Relaxed structures: GaAs/In0.4375Al0.5Ga0.0625As on GaAs(001)

Each layer is strained to the substrate's lattice, and an alloy is one quasirandom cell.

A superlattice of the two layers (Al14As48Ga25In9), relaxed in r2SCAN:
96
Lattice="7.9917 0 0 0 7.9917 0 0 0 35.0592" pbc="T T T"
Ga 7.981 4.01 0.637
Ga 4.007 7.975 0.646
Ga 7.98 7.976 0.637
Ga 4.008 4.01 0.676
As 1.99 3.997 2.06
As 6.003 4.014 2.088
As 1.996 7.99 2.05
As 5.996 7.972 2.078
Ga 1.995 1.996 3.477
Ga 5.997 1.996 3.479
Ga 1.996 5.995 3.48
Ga 5.998 5.995 3.515
As 0.001 1.996 4.903
As 3.995 1.997 4.898
As 0.009 5.995 4.915
As 3.988 5.994 4.911
Ga 0.003 0.002 6.326
Ga 3.994 0.002 6.326
Ga 0.003 3.993 6.325
Ga 3.994 3.993 6.325
As 1.996 0.002 7.746
As 5.996 0 7.743
As 1.997 3.994 7.748
As 5.995 3.995 7.745
Ga 1.995 1.996 9.166
Ga 5.997 1.996 9.166
Ga 1.996 5.995 9.165
Ga 5.997 5.995 9.166
As 0.002 1.998 10.593
As 3.994 1.992 10.577
As 0.001 5.994 10.597
As 3.995 6 10.581
Ga 0.003 0.003 12.02
Ga 3.994 0.003 12.009
Ga 0.003 3.993 12.021
Ga 3.994 3.993 11.983
As 2.004 0.002 13.446
As 5.99 0.008 13.432
As 2.021 3.993 13.426
As 5.972 3.988 13.412
Ga 5.974 5.987 14.823
Ga 2.021 2.005 14.865
Ga 5.973 2.006 14.858
Ga 2.021 5.986 14.857
As 7.99 2.078 16.24
As 7.976 5.911 16.209
As 4 1.985 16.334
As 4.017 6.006 16.304
Al 4.012 4.008 17.724
Al 7.973 4.008 17.717
Al 4.016 7.978 17.778
In 7.971 7.978 17.773
As 1.994 4.085 19.099
As 5.995 3.995 19.179
As 5.897 0.006 19.348
As 2.095 7.904 19.267
In 2.011 2.054 20.73
Al 5.98 2.054 20.694
Al 2.01 5.937 20.685
Al 5.979 5.943 20.681
As 3.996 5.875 22.11
As 7.987 5.903 22.092
As 4.118 2.103 22.241
As 7.874 2.091 22.219
Al 4.022 4.031 23.694
Ga 7.949 4.036 23.689
In 4.034 7.947 23.695
In 7.951 7.955 23.704
As 2.002 4.006 25.054
As 5.972 4.114 25.172
As 2.001 0.007 25.274
As 5.99 7.889 25.393
In 2.023 2.074 26.81
In 5.972 2.067 26.805
In 2.022 5.934 26.813
Al 5.976 5.937 26.807
As 7.883 5.861 28.295
As 0 2.117 28.417
As 4.112 5.965 28.387
As 4 2.013 28.509
In 7.954 7.949 29.839
Al 4.035 7.952 29.846
Al 4.03 4.026 29.884
Al 7.956 4.03 29.886
As 1.997 4.12 31.242
As 2.097 7.87 31.305
As 5.992 4 31.372
As 5.894 7.988 31.435
In 2.014 2.015 32.773
Al 5.977 2.012 32.823
Al 2.015 5.978 32.819
Al 5.978 5.98 32.831
As 0.003 5.994 34.234
As 4.08 2.012 34.342
As 7.909 1.996 34.306
As 3.994 5.975 34.271
